Relaxed structures: InAs0.9375P0.0625/In0.375Al0.625As on InAs0.5P0.5(001)

Each layer is strained to the substrate's lattice, and an alloy is one quasirandom cell.

Bulk In0.375Al0.625As, strained in its (001) plane (In0.375Al0.625As), relaxed in r2SCAN+rVV10:
{"group": "Pm", "cell": {"a": 8.465, "b": 8.465, "c": 11.276, "beta": 90.0}, "sites": [["Al", "1a", 0.5039, 0, 0.0571], ["Al", "1b", 0.5037, 0.5, 0.5673], ["Al", "1b", 0.5039, 0.5, 0.0578], ["Al", "1b", 0.9962, 0.5, 0.0587], ["Al", "2c", 0.254, 0.2537, 0.8176], ["Al", "2c", 0.746, 0.2537, 0.3076], ["Al", "2c", 0.7467, 0.2537, 0.8166], ["As", "1a", 0.2496, 0, 0.4374], ["As", "1a", 0.2628, 0, 0.9322], ["As", "1a", 0.7371, 0, 0.9273], ["As", "1a", 0.7495, 0, 0.4219], ["As", "1b", 0.2501, 0.5, 0.9419], ["As", "1b", 0.2621, 0.5, 0.4477], ["As", "1b", 0.7363, 0.5, 0.432], ["As", "1b", 0.7502, 0.5, 0.9371], ["As", "2c", 0.5015, 0.2628, 0.6957], ["As", "2c", 0.512, 0.2501, 0.1751], ["As", "2c", 0.9884, 0.2629, 0.1852], ["As", "2c", 0.9992, 0.2499, 0.7057], ["In", "1a", 0.5047, 0, 0.5671], ["In", "1a", 0.9946, 0, 0.5671], ["In", "1a", 0.9964, 0, 0.058], ["In", "1b", 0.9948, 0.5, 0.5674], ["In", "2c", 0.2542, 0.2543, 0.3074]]}

A superlattice of the two layers (15 Al, 47 As, 33 In and 1 P atoms), relaxed in r2SCAN:
96
Lattice="8.4655 0 0 0 8.4655 0 0 0 35.432" pbc="T T T"
In 0 4.279 0.736
In 0 8.416 0.732
In 4.233 8.41 0.737
In 4.233 4.288 0.776
As 2.105 4.256 2.303
As 6.361 4.256 2.303
As 2.114 8.44 2.286
As 6.352 8.44 2.286
In 2.109 2.112 3.823
In 6.356 2.112 3.823
In 2.11 6.352 3.866
In 6.355 6.352 3.866
As 0 2.114 5.395
As 4.233 2.115 5.371
As 4.233 6.349 5.399
As 0 6.351 5.412
In 4.233 0.005 6.935
In 4.233 4.227 6.934
In 0 4.235 6.953
In 0 8.463 6.955
As 2.125 4.242 8.494
As 6.341 4.242 8.494
As 2.124 8.456 8.492
As 6.341 8.456 8.492
In 2.117 2.114 10.021
In 6.348 2.114 10.021
In 2.157 6.351 10.064
In 6.308 6.351 10.064
As 0 2.113 11.566
As 4.233 2.107 11.559
As 0 6.352 11.575
P 4.233 6.357 11.566
In 4.233 4.269 13.045
In 0 0.005 13.124
In 0 4.227 13.113
In 4.233 8.428 13.078
As 2.144 4.224 14.622
As 6.321 4.224 14.622
As 2.13 0.008 14.655
As 6.336 0.008 14.655
In 2.15 2.131 16.208
In 6.315 2.131 16.208
In 2.137 6.335 16.164
In 6.328 6.335 16.164
As 0 2.21 17.734
As 0 6.256 17.667
As 4.233 6.353 17.748
As 4.233 2.112 17.835
Al 0 4.268 19.097
Al 4.233 4.272 19.098
In 0 8.437 19.141
Al 4.233 8.425 19.12
As 2.119 4.337 20.425
As 6.346 4.337 20.425
As 2.235 8.364 20.555
As 6.231 8.364 20.555
In 2.157 2.155 21.923
In 6.308 2.155 21.923
Al 2.15 6.312 21.928
Al 6.316 6.312 21.928
As 0 6.342 23.213
As 4.233 6.229 23.331
As 0 2.113 23.384
As 4.233 2.22 23.508
In 0 8.419 24.849
In 0 4.27 24.851
Al 4.233 4.263 24.854
In 4.233 8.42 24.853
As 2.226 4.246 26.299
As 6.24 4.246 26.299
As 2.116 8.459 26.413
As 6.35 8.459 26.413
Al 2.149 2.152 27.671
Al 6.317 2.152 27.671
Al 2.149 6.32 27.662
Al 6.317 6.32 27.662
As 0 6.232 28.901
As 0 2.233 28.955
As 4.233 6.348 29.023
As 4.233 2.121 29.075
Al 0 4.265 30.375
Al 4.233 4.266 30.39
In 0 8.438 30.351
Al 4.233 8.435 30.389
As 2.114 4.333 31.713
As 6.351 4.333 31.713
As 2.21 8.371 31.794
As 6.256 8.371 31.794
In 2.134 2.14 33.195
In 6.331 2.14 33.195
Al 2.125 6.332 33.187
Al 6.34 6.332 33.187
As 0 6.346 34.51
As 4.233 6.328 34.537
As 0 2.117 34.698
As 4.233 2.132 34.741
